Relaxed structures from a DFT study of gaseous GeFBr3; name: tribromofluorogermane

They can include metastable forms and fragments. An ion may have rearranged or come apart. Learned potentials proposed many of the starting structures.

The neutral form of GeFBr3 (3 Br, 1 F and 1 Ge atoms, singlet), relaxed in ωB97X-D3(BJ):
5
pbc="F F F"
Ge -0.007 -0.044 -0.043
F -0.245 -1.257 -1.238
Br -2.027 0.826 0.445
Br 0.913 -1.035 1.759
Br 1.367 1.51 -0.922

The cation of GeFBr3 (3 Br, 1 F and 1 Ge atoms, charge +1, doublet), relaxed in ωB97X-D3(BJ):
5
pbc="F F F"
Ge 0.063 -0.293 0.014
F -0.234 -1.365 -1.257
Br -1.728 1.152 0.242
Br 0.95 -1.167 1.82
Br 0.949 1.673 -0.818

The anion of GeFBr3 (3 Br, 1 F and 1 Ge atoms, charge -1, doublet), relaxed in ωB97X-D3(BJ):
5
pbc="F F F"
Ge -0.04 0.212 0.027
F -0.192 -1.093 -1.148
Br -2.485 0.453 0.485
Br 0.96 -1.032 1.823
Br 1.756 1.461 -1.187
